Relaxed crystal structures

PbZrO4 (P21212), no spin, relaxed in r2SCAN:
{"group": "P2_12_12", "cell": {"a": 5.244, "b": 5.106, "c": 5.73}, "sites": [["Pb", "2a", 0, 0, 0.948], ["Zr", "2b", 0, 0.5, 0.4663], ["O", "4c", 0.1907, 0.2621, 0.176], ["O", "4c", 0.6966, 0.2744, 0.3468]]}
